Relaxed point defects in Ti9C8 (R-3)

Each is one defect in a periodic cell, named by the atoms that it adds and removes. Nearby atoms may have rearranged, and its site needn't be the most stable one. Unless it was free, the lattice is the bulk crystal's, which may come from another functional.

Cu in place of one Ti atom (C32CuTi35), relaxed in r2SCAN:
68
Lattice="-5.3124 -3.0671 7.4987 0 6.1342 7.4987 -5.3124 3.0671 -7.4987" pbc="T T T"
Ti -5.301 3.07 -3.814
Ti -7.965 1.532 -3.747
C -6.193 1.529 -2.475
C -3.536 3.071 -2.496
C -6.198 4.606 -2.471
Ti -4.371 1.627 -1.304
Ti -7.014 2.984 -1.3
Ti -4.521 4.6 -1.301
C -2.656 1.535 -0.005
C -7.966 1.57 -0.031
C -5.309 3.078 -0.005
C -5.301 6.15 0.012
Cu -8.716 0.001 1.285
Ti -3.429 0.004 1.305
Ti -6.267 1.593 1.308
Ti -0.933 1.634 1.326
Ti -8.909 2.937 1.305
Ti -3.588 2.979 1.306
Ti -6.091 4.596 1.303
Ti -3.602 6.263 1.308
Ti -6.242 7.571 1.322
C -7.03 -0.003 2.514
C -1.754 -0.001 2.479
C -4.424 1.537 2.477
C -9.775 1.552 2.489
C -7.086 3.053 2.475
C -1.773 3.081 2.481
C -4.421 4.597 2.473
C -7.09 6.129 2.486
C -4.46 7.654 2.487
Ti -7.97 -1.506 3.727
Ti -5.308 0.003 3.707
Ti -5.305 3.068 3.749
Ti -7.963 4.597 3.701
Ti -2.653 4.605 3.702
Ti -7.969 1.521 3.779
Ti -2.653 1.54 3.801
Ti -10.618 3.075 3.76
Ti -5.311 6.132 3.807
C -6.198 -1.539 5.028
C -3.535 0.007 5.017
C -6.193 1.539 5.028
C -8.85 3.062 5.022
C -3.539 3.066 5.022
C -6.187 4.604 5.016
C -0.88 4.605 5.018
C -8.855 6.139 5.039
C -3.544 6.14 5.022
Ti -4.358 -1.434 6.201
Ti -7.023 -0.089 6.2
Ti -4.523 1.536 6.201
Ti -7.024 3.154 6.196
Ti -1.717 3.164 6.2
Ti -9.666 4.506 6.202
Ti -4.368 4.512 6.201
Ti -7.196 6.134 6.219
Ti -1.883 6.14 6.187
C -5.301 -0.014 7.506
C -5.304 3.061 7.501
C -7.96 4.562 7.46
C -2.656 4.606 7.494
Ti -6.091 1.547 8.806
Ti -3.591 3.156 8.808
Ti -6.266 4.542 8.805
C -4.422 1.535 9.977
C -7.092 3.089 9.972
C -4.417 4.605 9.978
Ti -5.309 3.072 11.3

Cu in place of one C atom (C31CuTi36), relaxed in r2SCAN:
68
Lattice="-5.3124 -3.0671 7.4987 0 6.1342 7.4987 -5.3124 3.0671 -7.4987" pbc="T T T"
Ti -5.312 3.067 -3.792
C -6.204 1.529 -2.485
C -3.535 3.064 -2.485
C -6.198 4.608 -2.485
Ti -4.312 1.491 -1.412
Ti -7.178 2.988 -1.412
Ti -4.448 4.722 -1.412
C -7.961 1.537 0.001
C -2.663 1.538 0.001
Cu -5.312 3.067 0.007
C -5.313 6.126 0.001
Ti -8.787 -0.014 1.298
Ti -3.446 0.021 1.297
Ti -0.907 1.599 1.298
Ti -8.883 2.974 1.297
Ti -3.607 6.206 1.297
Ti -6.244 7.617 1.298
Ti -6.315 1.48 1.415
Ti -3.436 2.993 1.415
Ti -6.186 4.729 1.415
C -7.105 -0.022 2.503
C -1.767 -0.003 2.473
C -9.744 1.532 2.473
C -4.43 1.534 2.486
C -7.082 3.069 2.486
C -1.741 3.059 2.503
C -4.426 4.598 2.486
C -7.091 6.164 2.503
C -4.426 7.673 2.473
Ti -5.315 -0.016 3.726
Ti -5.312 3.067 3.746
Ti -7.981 4.611 3.726
Ti -2.641 4.606 3.726
Ti -7.971 1.535 3.792
Ti -2.656 1.531 3.792
Ti -5.31 6.135 3.792
C -6.197 -1.54 5.019
C -3.568 -0.007 4.997
C -6.207 1.537 5.031
C -8.847 3.093 4.997
C -3.54 3.057 5.031
C -6.19 4.607 5.031
C -0.881 4.605 5.019
C -8.86 6.136 5.019
C -3.523 6.115 4.997
Ti -4.406 -1.466 6.2
Ti -7.049 -0.092 6.2
Ti -4.543 1.53 6.195
Ti -1.708 3.143 6.2
Ti -7.029 3.169 6.195
Ti -9.692 4.549 6.2
Ti -4.366 4.502 6.195
Ti -1.84 6.119 6.2
Ti -7.18 6.151 6.2
C -5.311 0.004 7.497
C -5.312 3.067 7.499
C -7.966 4.598 7.497
C -2.66 4.6 7.497
Ti -6.082 1.534 8.801
Ti -3.6 3.167 8.801
Ti -6.255 4.5 8.801
C -4.417 1.536 9.968
C -7.086 3.057 9.968
C -4.434 4.608 9.968
Ti -5.308 0.013 11.231
Ti -7.96 4.591 11.231
Ti -2.669 4.598 11.231
Ti -5.312 3.067 11.29
